Relaxed structures from a DFT study of these cases:
- MoO2Cl2 adsorbed on a full inhibitor layer of 3-hexyne (bound by hexyne + H* → C6H11*; 2.7 per nm²) on amorphous TiO2 with 4.1 OH per nm²
- the reaction O-H* + MoO2Cl2 → O-MoO2Cl* + HCl at a full inhibitor layer of 3-hexyne (bound by hexyne + H* → C6H11*; 2.7 per nm²) on amorphous TiO2 with 4.1 OH per nm²
- the reaction O-[C6H11]* + MoO2Cl2 → O-MoOCl2(O[C6H11])* at a full inhibitor layer of 3-hexyne (bound by hexyne + H* → C6H11*; 2.7 per nm²) on amorphous TiO2 with 4.1 OH per nm²
- MoO2Cl2 adsorbed on a full inhibitor layer of 3-hexyne (bound by hexyne + H* → C6H11*; 2.7 per nm²), less one molecule per cell, on amorphous TiO2 with 4.1 OH per nm²
- the reaction O-H* + MoO2Cl2 → O-MoO2Cl* + HCl at a full inhibitor layer of 3-hexyne (bound by hexyne + H* → C6H11*; 2.7 per nm²), less one molecule per cell, on amorphous TiO2 with 4.1 OH per nm²
- the reaction O-[C6H11]* + MoO2Cl2 → O-MoOCl2(O[C6H11])* at a full inhibitor layer of 3-hexyne (bound by hexyne + H* → C6H11*; 2.7 per nm²), less one molecule per cell, on amorphous TiO2 with 4.1 OH per nm²

They can include metastable forms and reference structures, such as a clean host or a free molecule. Learned potentials proposed many of the starting structures, and made any amorphous part.

A slab (C18H36O75Ti36), relaxed in r2SCAN+rVV10 with the first 47 atoms held:
165
Lattice="13 0 0 -6.5 11.2583 0 0 0 30" pbc="T T F"
O 7.145 3.862 6
O -3.152 5.491 6.403
O 4.19 3.112 6.476
O 3.922 0.177 6.751
Ti 8.773 4.061 6.781
O -2.293 8.465 6.923
O 9.6 2.466 7.042
Ti 5.65 3.967 7.07
Ti -2.344 6.75 7.475
Ti 3.905 1.723 7.724
O 5.365 5.664 7.66
Ti -2.189 10.043 7.885
O -0.652 6.258 7.987
Ti 9.406 1.253 8.396
O 8.118 4.448 8.43
O 4.618 8.38 8.356
O 4.009 11.092 8.418
O 5.609 2.754 8.466
O 7.615 0.843 8.588
O 2.293 1.978 8.579
O -0.467 9.516 8.633
O -3.709 9.711 8.83
Ti 5.281 6.845 9.042
O 4.681 0.531 9.054
O -3.212 6.684 9.059
O 7.301 7.459 9.077
O 1.489 4.777 9.332
O 6.505 10.214 9.357
Ti 4.756 9.804 9.48
Ti 6.247 1.338 9.596
Ti 8.244 5.801 9.605
Ti 0.101 5.889 9.558
Ti -5.105 9.102 9.731
O 9.809 2.031 9.945
O 3.756 6.204 9.909
Ti 1.299 1.832 10.098
Ti 0.307 9.35 10.187
O 2.165 9.78 10.227
O -0.526 1.768 10.281
O 6.402 5.481 10.282
O 0.693 7.411 10.531
Ti 2.87 4.807 10.566
O -1.097 5.112 10.661
O 4.293 3.589 10.766
O 5.373 8.192 10.752
O -0.17 11.157 10.923
O 1.778 0.325 10.963
O 6.783 2.575 11.059
Ti 10.991 1.422 11.2
O 8.901 5.038 11.155
O 1.803 3.087 11.336
O -1.386 8.978 11.279
O 4.38 10.724 11.274
Ti 5.806 4.263 11.446
O -4.399 8.757 11.435
Ti -2.453 4.947 11.835
Ti 2.663 10.139 11.967
O 10.696 3.054 12.147
O 1.966 5.517 12.105
O 8.756 0.718 12.161
Ti 1.518 7.302 12.287
Ti -2.844 8.573 12.326
O 4.697 5.593 12.376
Ti 5.086 7.513 12.37
O 3.125 8.132 12.36
O 0.922 9.348 12.417
O -2.45 6.762 12.527
Ti -0.756 10.423 12.616
Ti 2.148 0.081 12.728
Ti 7.443 1.858 12.672
O -2.698 10.596 12.731
O 6.818 7.005 12.965
O 11.908 1.185 13.096
Ti 1.873 3.405 13.208
O 6.343 3.874 13.306
O 6.235 0.757 13.452
O 5.455 8.977 13.486
O 2.185 1.653 13.563
O -5.581 10.355 13.629
O -2.191 4.755 13.785
O 0.439 6.84 13.81
Ti -1.458 2.984 13.878
H 0.153 5.914 13.881
O 0.264 3.651 13.965
Ti 7.329 8.384 13.99
O -1.155 9.175 13.995
Ti 5.374 10.812 13.981
O 8.385 2.599 14.113
O -3.768 8.179 14.059
O 3.482 10.512 14.066
O 3.239 4.023 14.239
Ti 4.776 4.942 14.2
Ti -2.933 6.428 14.428
O 4.37 6.657 14.697
H 7.113 0.353 14.884
O 8.542 5.586 15.016
Ti 7.49 4.138 15.06
Ti -0.325 8.187 15.224
O 1.466 8.756 15.189
O 10.768 2.422 15.385
O 7.849 0.308 15.524
H 1.305 1.403 15.645
O -1.636 6.854 15.55
O 5.882 4.652 15.667
O 6.773 8.058 15.672
Ti 2.653 9.976 15.694
O 5.829 11.184 15.663
Ti 9.052 1.831 15.776
Ti 5.087 7.547 16.143
H 5.185 0.349 16.221
O 4.011 8.968 16.388
O 8.144 3.145 16.535
C 1.081 1.225 16.697
C 0.088 0.101 16.779
O -0.502 9.06 16.848
O 9.755 0.354 16.87
H -0.354 2.846 16.924
H 10.683 0.343 17.145
H 2.017 0.907 17.161
H 1.326 3.315 17.215
C 4.937 0.254 17.28
C 0.592 2.518 17.355
H -2.37 10.783 17.359
H 4.57 1.221 17.623
H 9.603 5.006 17.645
O 5.166 6.691 17.733
C 0.254 9.773 17.678
H 7.648 7.214 17.798
H 1.715 8.289 17.822
H 5.617 9.804 17.766
C 6.382 10.569 17.845
H 4.304 4.042 17.885
H 6.922 0.6 18.065
H -2.925 6.656 18.052
C 1.462 9.309 18.1
C -0.354 11.088 18.105
H 5.877 3.316 18.194
H 0.441 2.379 18.428
C -3.235 5.698 18.474
C 6.08 6.08 18.545
C 7.372 6.433 18.503
C 5.02 3.794 18.671
H 3.343 9.853 18.931
H -2.411 5.319 19.081
C -5.878 10.632 19.139
H 1.282 0.243 19.175
H -5.234 9.745 19.214
C 2.283 9.92 19.195
H -0.638 11.004 19.161
H 4.551 3.079 19.35
C 8.492 5.852 19.307
H 2.059 10.983 19.299
C 5.456 5.047 19.431
H 8.208 4.885 19.726
H 4.586 5.504 19.914
H 6.155 4.781 20.224
H 8.712 6.506 20.163
H 12.008 0.248 20.306
H 5.547 9.741 20.335
C 6.171 10.638 20.337
H 2.325 8.146 20.45
C 2.064 9.203 20.53
H 1.02 9.262 20.841
H 2.681 9.645 21.316
H 6.722 10.662 21.278

A slab (C18Cl2H36MoO77Ti36), relaxed in r2SCAN+rVV10 with the first 47 atoms held:
170
Lattice="13 0 0 -6.5 11.2583 0 0 0 27.5" pbc="T T F"
O 7.145 3.862 6
O -3.152 5.491 6.403
O 4.19 3.112 6.476
O 3.922 0.177 6.751
Ti 8.773 4.061 6.781
O -2.293 8.465 6.923
O 9.6 2.466 7.042
Ti 5.65 3.967 7.069
Ti -2.344 6.75 7.476
Ti 3.905 1.723 7.724
O 5.365 5.664 7.66
Ti -2.189 10.043 7.885
O -0.652 6.258 7.987
Ti 9.406 1.253 8.396
O 8.118 4.448 8.43
O 4.618 8.38 8.356
O 4.009 11.092 8.418
O 5.609 2.754 8.466
O 7.615 0.843 8.588
O 2.293 1.978 8.579
O -0.467 9.516 8.633
O -3.709 9.711 8.83
Ti 5.281 6.845 9.042
O 4.681 0.531 9.054
O -3.212 6.684 9.059
O 7.301 7.459 9.077
O 1.489 4.777 9.332
O 6.505 10.214 9.357
Ti 4.756 9.804 9.48
Ti 6.247 1.338 9.596
Ti 8.244 5.801 9.605
Ti 0.101 5.889 9.558
Ti -5.105 9.102 9.731
O 9.809 2.031 9.945
O 3.756 6.204 9.909
Ti 1.299 1.832 10.098
Ti 0.307 9.35 10.187
O 2.165 9.78 10.227
O -0.526 1.768 10.281
O 6.402 5.481 10.282
O 0.693 7.411 10.531
Ti 2.87 4.807 10.566
O -1.097 5.112 10.661
O 4.293 3.589 10.766
O 5.373 8.192 10.752
O -0.17 11.157 10.923
O 1.778 0.325 10.963
O 6.79 2.581 11.066
O 8.915 5.025 11.147
Ti 10.99 1.417 11.201
O 1.794 3.082 11.336
O -1.363 8.968 11.332
O 4.395 10.731 11.262
Ti 5.802 4.265 11.446
O -4.419 8.745 11.428
Ti -2.441 4.933 11.833
Ti 2.68 10.095 11.951
O 1.994 5.47 12.118
O 8.802 0.713 12.168
O 10.709 3.051 12.168
Ti 1.492 7.267 12.315
Ti -2.874 8.583 12.299
O 4.698 5.628 12.369
Ti 5.064 7.55 12.379
O 3.135 8.166 12.398
O 0.942 9.392 12.409
O -2.486 6.76 12.509
Ti 7.488 1.834 12.649
Ti 2.18 0.105 12.727
Ti -0.724 10.414 12.662
O -2.687 10.553 12.779
O 6.806 7.014 12.985
O 11.969 1.204 13.107
Ti 1.885 3.444 13.201
O 6.318 3.914 13.317
O 6.273 0.767 13.454
O 2.22 1.679 13.547
O 5.488 9.011 13.508
O -5.539 10.36 13.626
O 0.434 6.977 13.711
O -2.164 4.777 13.801
Ti -1.429 2.995 13.893
O -3.741 8.199 14.047
Ti 7.324 8.364 14.025
Ti 5.49 10.845 14.011
O 8.388 2.633 14.1
O 0.304 3.641 14.06
O 3.569 10.586 14.096
O 3.249 4.045 14.235
Ti 4.76 5.003 14.19
O -1 9.286 14.165
Ti -2.956 6.431 14.368
O 4.341 6.724 14.686
O 8.516 5.647 14.896
H 7.141 0.379 14.954
Ti 7.456 4.184 15
Ti -0.063 8.103 15.106
O 1.53 8.919 15.29
O 10.793 2.447 15.387
H 0.593 4.769 15.415
H 1.933 0.135 15.633
O 7.892 0.38 15.578
O -1.708 6.951 15.619
O 5.885 4.742 15.655
O 6.781 8.002 15.698
Ti 2.797 10.122 15.692
O 5.936 11.171 15.713
Ti 9.05 1.931 15.782
Ti 5.057 7.549 16.166
H 0.963 2.402 16.267
O 4.067 9.044 16.409
O 8.121 3.248 16.497
Cl 0.953 5.489 16.462
C 1.609 0.369 16.647
H 2.684 2.262 16.624
H -1.735 10.623 16.725
C -6.28 11.1 16.833
O 9.812 0.453 16.887
C 1.695 1.876 16.882
H 10.754 0.514 17.102
O -0.368 8.318 17.101
H 6.015 0.527 17.191
H -4.218 11.093 17.319
O -2.388 5.167 17.488
Mo -1.831 6.76 17.62
C -1.278 11.141 17.572
H 7.478 6.153 17.683
O 4.881 6.609 17.673
H 2.039 8.168 17.848
H 1.487 2.12 17.926
H 4.46 0.518 18.028
O -3.168 7.685 18.044
C 0.229 9.16 18.022
H 5.196 10.244 17.978
C 6.208 10.635 17.982
H 6.234 4.019 18.078
C 1.521 8.99 18.338
C 4.819 5.541 18.506
C -0.729 10.15 18.601
H 2.76 5.751 18.722
C 7.346 5.753 18.689
C 6.123 4.851 18.783
H 8.249 5.191 18.932
C 3.632 5.17 19.005
H -1.563 9.591 19.04
H 2.932 10.479 18.955
H -5.042 10.902 19.193
C -6.089 10.612 19.299
H 3.66 3.06 19.358
H 7.273 6.602 19.372
C 2.296 9.707 19.401
H -0.244 10.691 19.414
H 3.893 8.242 19.525
H 1.27 3.871 19.562
Cl -0.614 6.578 19.556
H 6.908 9.586 19.686
H 6.061 4.401 19.778
C 3.41 3.984 19.896
H -0.243 1.312 19.982
H 1.621 10.233 20.08
C 3.173 8.731 20.185
C 12.722 0.272 20.314
C 1.973 3.906 20.398
H 5.172 11.256 20.435
H 2.57 7.948 20.649
H 4.096 4.014 20.752
H 1.813 3.019 21.014
H 1.72 4.784 20.994
H 3.726 9.247 20.973
H 0.202 0.207 21.292

A slab (C18ClH35MoO77Ti36), relaxed in r2SCAN+rVV10 with the first 47 atoms held:
168
Lattice="13 0 0 -6.5 11.2583 0 0 0 27.5" pbc="T T F"
O 7.145 3.862 6
O -3.152 5.491 6.403
O 4.19 3.112 6.476
O 3.922 0.177 6.751
Ti 8.773 4.061 6.781
O -2.293 8.465 6.923
O 9.6 2.466 7.042
Ti 5.65 3.967 7.069
Ti -2.344 6.75 7.476
Ti 3.905 1.723 7.724
O 5.365 5.664 7.66
Ti -2.189 10.043 7.885
O -0.652 6.258 7.987
Ti 9.406 1.253 8.396
O 8.118 4.448 8.43
O 4.618 8.38 8.356
O 4.009 11.092 8.418
O 5.609 2.754 8.466
O 7.615 0.843 8.588
O 2.293 1.978 8.579
O -0.467 9.516 8.633
O -3.709 9.711 8.83
Ti 5.281 6.845 9.042
O 4.681 0.531 9.054
O -3.212 6.684 9.059
O 7.301 7.459 9.077
O 1.489 4.777 9.332
O 6.505 10.214 9.357
Ti 4.756 9.804 9.48
Ti 6.247 1.338 9.596
Ti 8.244 5.801 9.605
Ti 0.101 5.889 9.558
Ti -5.105 9.102 9.731
O 9.809 2.031 9.945
O 3.756 6.204 9.909
Ti 1.299 1.832 10.098
Ti 0.307 9.35 10.187
O 2.165 9.78 10.227
O -0.526 1.768 10.281
O 6.402 5.481 10.282
O 0.693 7.411 10.531
Ti 2.87 4.807 10.566
O -1.097 5.112 10.661
O 4.293 3.589 10.766
O 5.373 8.192 10.752
O -0.17 11.157 10.923
O 1.778 0.325 10.963
O 6.787 2.579 11.075
Ti 10.991 1.418 11.197
O 8.909 5.035 11.152
O 1.793 3.089 11.326
O -1.368 8.969 11.315
O 4.391 10.726 11.263
Ti 5.8 4.265 11.447
O -4.412 8.753 11.432
Ti -2.444 4.938 11.83
Ti 2.679 10.103 11.952
O 1.992 5.474 12.115
O 8.795 0.717 12.163
O 10.694 3.057 12.155
Ti 1.508 7.269 12.317
Ti -2.864 8.592 12.306
O 4.696 5.626 12.363
Ti 5.077 7.547 12.382
O 3.133 8.162 12.384
O 0.938 9.38 12.412
O -2.471 6.766 12.515
Ti 2.182 0.113 12.733
Ti 7.486 1.836 12.661
Ti -0.725 10.412 12.654
O -2.683 10.565 12.765
O 6.812 7.024 12.986
O 11.943 1.201 13.078
Ti 1.869 3.465 13.197
O 6.293 3.908 13.331
O 6.281 0.749 13.465
O 2.26 1.698 13.517
O 5.492 9.017 13.5
O -5.535 10.382 13.66
O -2.181 4.775 13.794
O 0.526 6.947 13.786
Ti -1.451 2.997 13.88
O 0.276 3.574 13.993
Ti 7.323 8.382 14.03
Ti 5.472 10.859 13.982
O 8.369 2.635 14.116
O -3.745 8.192 14.055
O -1.054 9.228 14.115
O 3.544 10.58 14.073
Ti 4.744 5.003 14.184
O 3.227 4.07 14.261
Ti -2.958 6.43 14.366
O 4.322 6.745 14.647
H 7.158 0.396 14.937
O 8.512 5.647 14.889
Ti 7.44 4.196 15.008
Ti -0.062 8.101 15.077
O 1.485 8.994 15.3
O 10.761 2.437 15.38
O 7.885 0.399 15.59
H 1.185 1.662 15.594
O -1.677 6.911 15.618
O 12.38 0.006 15.664
O 5.881 4.806 15.654
O 6.774 8.007 15.699
Ti 2.803 10.143 15.687
Ti 9.037 1.942 15.813
Ti 5.043 7.543 16.131
O 4.092 9.06 16.377
O 8.1 3.269 16.509
C 1.025 1.469 16.654
C 0.113 0.28 16.776
O 9.776 0.435 16.93
H -0.499 2.993 16.975
H -1.922 9.971 17.034
H -0.613 11.167 16.977
H 2.004 1.206 17.067
O -0.159 7.976 17.11
H 10.701 0.459 17.221
H 1.163 3.571 17.156
C 0.492 2.729 17.343
O -2.431 5.056 17.343
H 7.467 6.247 17.623
Mo -1.749 6.587 17.597
C -1.275 10.609 17.641
O 4.815 6.618 17.653
H 2.223 7.745 17.832
H 5.759 9.945 17.812
C 6.458 10.774 17.869
C 0.457 8.796 18.047
H 4.582 0.066 18.157
H 6.412 4.06 18.22
H 2.737 5.304 18.204
O -2.971 7.57 18.202
C 4.811 5.452 18.347
C 1.745 8.58 18.338
H 0.42 2.59 18.424
H 3.09 2.785 18.619
C 3.644 4.834 18.579
C 7.297 5.96 18.662
C -0.473 9.796 18.659
C 6.164 4.956 18.798
H 3.517 9.579 18.924
H 8.226 5.522 19.029
H 1.391 0.531 19.093
H 7.104 6.873 19.229
C -5.822 10.965 19.161
C 3.484 3.542 19.31
H -1.171 9.257 19.313
H 0.102 10.462 19.302
Cl -0.403 6.065 19.381
C 2.572 9.259 19.379
H -5.237 10.061 19.369
H 4.455 3.166 19.641
H 6.081 4.634 19.84
H 2.084 10.162 19.752
H 12.135 0.864 20.165
H 1.557 4.026 20.185
H 3.379 7.403 20.168
C 6.211 11.208 20.323
H 5.504 10.38 20.418
C 2.533 3.657 20.503
C 2.883 8.304 20.536
H 2.389 2.69 20.99
H 1.964 7.995 21.04
H 2.924 4.358 21.243
H 0.248 0.043 21.268
H 3.535 8.78 21.271

A slab (C18H36O75Ti36), relaxed in r2SCAN+rVV10 with the first 47 atoms held:
165
Lattice="13 0 0 -6.5 11.2583 0 0 0 30" pbc="T T F"
O 7.145 3.862 6
O -3.152 5.491 6.403
O 4.19 3.112 6.476
O 3.922 0.177 6.751
Ti 8.773 4.061 6.781
O -2.293 8.465 6.923
O 9.6 2.466 7.042
Ti 5.65 3.967 7.07
Ti -2.344 6.75 7.475
Ti 3.905 1.723 7.724
O 5.365 5.664 7.66
Ti -2.189 10.043 7.885
O -0.652 6.258 7.987
Ti 9.406 1.253 8.396
O 8.118 4.448 8.43
O 4.618 8.38 8.356
O 4.009 11.092 8.418
O 5.609 2.754 8.466
O 7.615 0.843 8.588
O 2.293 1.978 8.579
O -0.467 9.516 8.633
O -3.709 9.711 8.83
Ti 5.281 6.845 9.042
O 4.681 0.531 9.054
O -3.212 6.684 9.059
O 7.301 7.459 9.077
O 1.489 4.777 9.332
O 6.505 10.214 9.357
Ti 4.756 9.804 9.48
Ti 6.247 1.338 9.596
Ti 8.244 5.801 9.605
Ti 0.101 5.889 9.558
Ti -5.105 9.102 9.731
O 9.809 2.031 9.945
O 3.756 6.204 9.909
Ti 1.299 1.832 10.098
Ti 0.307 9.35 10.187
O 2.165 9.78 10.227
O -0.526 1.768 10.281
O 6.402 5.481 10.282
O 0.693 7.411 10.531
Ti 2.87 4.807 10.566
O -1.097 5.112 10.661
O 4.293 3.589 10.766
O 5.373 8.192 10.752
O -0.17 11.157 10.923
O 1.778 0.325 10.963
O 6.784 2.575 11.062
Ti 10.988 1.418 11.198
O 8.9 5.036 11.155
O 1.805 3.08 11.344
O -1.379 8.983 11.266
O 4.389 10.719 11.278
Ti 5.805 4.261 11.445
O -4.383 8.758 11.425
Ti -2.455 4.944 11.834
Ti 2.663 10.138 11.964
O 10.703 3.05 12.144
O 1.957 5.516 12.104
O 8.767 0.731 12.155
Ti 1.516 7.298 12.297
Ti -2.83 8.571 12.321
O 4.69 5.598 12.373
Ti 5.08 7.514 12.371
O 3.127 8.134 12.36
O 0.936 9.363 12.44
O -2.437 6.76 12.52
Ti -0.753 10.429 12.608
Ti 2.139 0.069 12.727
Ti 7.455 1.862 12.675
O -2.698 10.611 12.716
O 6.809 7.001 12.98
O 11.891 1.177 13.103
Ti 1.852 3.384 13.214
O 6.329 3.876 13.306
O 6.248 0.757 13.45
O 5.439 8.951 13.54
O 2.144 1.632 13.585
O -5.601 10.332 13.614
O -2.233 4.739 13.785
Ti -1.482 2.991 13.888
O 0.517 6.931 13.871
O -1.17 9.14 13.932
O 0.241 3.65 13.967
H 0.273 6 14.002
O -3.773 8.185 14.047
Ti 7.319 8.358 14.033
O 3.455 10.483 14.026
Ti 5.398 10.806 13.969
O 8.383 2.612 14.126
O 3.229 4.001 14.231
Ti 4.751 4.946 14.195
Ti -2.938 6.436 14.416
O 4.315 6.663 14.689
H 7.112 0.396 14.879
Ti 7.473 4.164 15.044
O 8.516 5.61 14.993
H -2.992 10.43 15.205
Ti -0.425 8.297 15.323
O 10.755 2.422 15.409
O 7.846 0.355 15.523
O -1.636 6.832 15.524
O 1.334 8.868 15.56
O 5.811 11.198 15.649
O 5.865 4.688 15.654
O 6.773 8.024 15.717
Ti 2.673 10.046 15.654
H 1.315 1.462 15.836
Ti 9.031 1.873 15.81
H 3.946 1.524 15.894
Ti 5.044 7.554 16.114
H 5.377 0.526 16.177
C -2.99 10.686 16.27
O 3.988 8.997 16.358
C 4.343 0.691 16.48
H -0.043 2.36 16.459
O 8.138 3.203 16.538
H -4.03 10.842 16.564
C 0.67 1.57 16.715
O -1.189 9.174 16.722
C -0.112 0.295 16.834
H 0.786 4.736 16.845
O 9.698 0.319 16.899
C -2.471 9.501 17.027
H 10.605 0.282 17.245
H 0.004 6.26 17.253
H 2.441 7.023 17.345
H 4.359 0.983 17.531
H 9.416 6.059 17.454
H 2.08 2.887 17.649
C 0.388 5.328 17.673
O 4.93 6.67 17.687
H 5.541 9.887 17.667
C 1.497 2.003 17.916
C -3.189 8.811 17.925
C 6.155 10.754 17.89
H 4.792 3.385 18.044
H -0.471 4.8 18.093
C 2.656 6.264 18.097
H -4.214 9.141 18.072
H 2.202 1.234 18.226
H 6.224 4.376 18.275
C 3.947 6.014 18.365
H -1.703 7.383 18.441
C -3.629 6.4 18.488
C 1.462 5.615 18.719
H 8.325 6.633 18.707
C -2.735 7.623 18.703
H 0.871 2.263 18.77
C 5.355 3.961 18.781
H 9.672 5.571 19.132
H 1.741 4.692 19.23
C 6.603 10.851 19.322
C 4.489 5.064 19.387
H -5.314 10.979 19.386
H 1.031 6.273 19.486
H 5.703 3.277 19.558
H 6.657 8.708 19.648
H 12.669 0.474 19.806
H -2.737 7.875 19.772
H 3.662 4.636 19.954
H 5.088 5.648 20.096
H 5.114 9.45 20.053
C 6.196 9.595 20.088
H 6.499 9.654 21.133

A slab (C18Cl2H36MoO77Ti36), relaxed in r2SCAN+rVV10 with the first 47 atoms held:
170
Lattice="13 0 0 -6.5 11.2583 0 0 0 27.5" pbc="T T F"
O 7.145 3.862 6
O -3.152 5.491 6.403
O 4.19 3.112 6.476
O 3.922 0.177 6.751
Ti 8.773 4.061 6.781
O -2.293 8.465 6.923
O 9.6 2.466 7.042
Ti 5.65 3.967 7.069
Ti -2.344 6.75 7.476
Ti 3.905 1.723 7.724
O 5.365 5.664 7.66
Ti -2.189 10.043 7.885
O -0.652 6.258 7.987
Ti 9.406 1.253 8.396
O 8.118 4.448 8.43
O 4.618 8.38 8.356
O 4.009 11.092 8.418
O 5.609 2.754 8.466
O 7.615 0.843 8.588
O 2.293 1.978 8.579
O -0.467 9.516 8.633
O -3.709 9.711 8.83
Ti 5.281 6.845 9.042
O 4.681 0.531 9.054
O -3.212 6.684 9.059
O 7.301 7.459 9.077
O 1.489 4.777 9.332
O 6.505 10.214 9.357
Ti 4.756 9.804 9.48
Ti 6.247 1.338 9.596
Ti 8.244 5.801 9.605
Ti 0.101 5.889 9.558
Ti -5.105 9.102 9.731
O 9.809 2.031 9.945
O 3.756 6.204 9.909
Ti 1.299 1.832 10.098
Ti 0.307 9.35 10.187
O 2.165 9.78 10.227
O -0.526 1.768 10.281
O 6.402 5.481 10.282
O 0.693 7.411 10.531
Ti 2.87 4.807 10.566
O -1.097 5.112 10.661
O 4.293 3.589 10.766
O 5.373 8.192 10.752
O -0.17 11.157 10.923
O 1.778 0.325 10.963
O 6.789 2.58 11.054
Ti 10.988 1.42 11.201
O 8.9 5.045 11.157
O 1.805 3.081 11.344
O -1.357 8.973 11.327
O 4.385 10.723 11.269
Ti 5.808 4.259 11.44
O -4.428 8.732 11.43
Ti -2.45 4.943 11.832
Ti 2.669 10.146 11.966
O 1.964 5.525 12.104
O 8.772 0.725 12.157
O 10.686 3.052 12.153
Ti 1.526 7.308 12.289
Ti -2.874 8.562 12.292
O 4.694 5.597 12.353
Ti 5.082 7.519 12.376
O 3.133 8.145 12.354
O 0.938 9.353 12.431
O -2.432 6.768 12.509
Ti -0.736 10.415 12.643
Ti 2.161 0.077 12.731
Ti 7.453 1.862 12.668
O -2.692 10.547 12.756
O 6.823 6.99 12.949
O 11.917 1.184 13.09
Ti 1.878 3.387 13.216
O 6.327 3.881 13.309
O 6.242 0.776 13.434
O 5.481 8.971 13.511
O 2.181 1.635 13.592
O -5.561 10.34 13.606
O -2.143 4.774 13.768
O 0.469 6.907 13.839
Ti -1.451 2.99 13.876
H 0.179 5.983 13.926
O 0.277 3.65 13.971
O -3.725 8.2 14.038
Ti 7.346 8.358 13.974
Ti 5.407 10.829 13.998
O 8.369 2.608 14.12
O 3.505 10.54 14.066
O 3.257 4.003 14.23
Ti 4.772 4.957 14.173
O -1.007 9.33 14.174
Ti -2.881 6.444 14.416
O 4.317 6.691 14.608
H 7.128 0.325 14.933
Ti 7.495 4.182 15.044
O 8.59 5.595 14.984
H 4.205 1.554 15.306
Ti -0.253 8.233 15.333
O 1.539 8.762 15.325
H -2.821 10.374 15.328
O 10.743 2.479 15.374
O -1.595 6.882 15.535
O 12.415 0.037 15.636
O 7.856 0.304 15.58
O 5.906 4.795 15.638
O 6.841 7.971 15.653
Ti 2.743 10.013 15.725
Ti 9.031 1.869 15.795
H 1.107 1.816 15.875
H 2.37 0.061 15.995
Ti 5.101 7.51 16.051
C 4.328 0.961 16.214
C -3.097 11.012 16.174
H 5.376 0.659 16.276
O 4.184 9.035 16.257
O 8.129 3.206 16.524
H -0.24 2.532 16.712
O 9.822 0.419 16.831
C 0.546 1.776 16.814
C -0.107 0.423 16.854
H -4.668 8.915 16.906
O -0.521 8.945 17.032
H 4.13 1.604 17.073
H 10.721 0.416 17.201
H 0.456 4.848 17.233
H 2.401 6.726 17.232
C -3.072 10.154 17.411
O 4.898 6.659 17.622
H 5.717 9.905 17.625
H 2.065 3.007 17.703
C -3.913 9.125 17.655
H -0.106 6.439 17.755
H 8.857 6.363 17.77
C 6.201 10.84 17.887
C 1.469 2.133 17.973
C 0.262 5.473 18.11
C 2.665 6.169 18.13
H 2.156 1.32 18.207
Cl 2.011 9.47 18.309
O -2.105 10.394 18.304
C 3.968 6.081 18.429
H 7.376 7.054 18.426
H 6.227 4.51 18.485
C 8.439 6.901 18.624
Mo -0.316 9.913 18.598
H 4.847 3.438 18.698
H -0.546 5.015 18.683
C -3.838 8.227 18.841
H 0.916 2.38 18.878
C 1.522 5.658 18.951
H -2.788 8.052 19.104
Cl 6.764 0.805 19.157
C 5.451 4.205 19.188
C 6.524 11.002 19.344
H 1.788 4.717 19.439
H 8.528 6.26 19.502
H -5.393 10.946 19.5
C 4.585 5.394 19.605
H -0.281 0.728 19.707
H -4.259 8.741 19.717
H 1.298 6.367 19.759
H 6.148 8.922 19.83
O -0.469 8.925 19.934
H 5.932 3.751 20.055
H 5.2 6.127 20.139
H 4.749 9.97 20.051
C 5.834 9.915 20.164
H 3.8 5.077 20.293
H 6.072 10.008 21.224
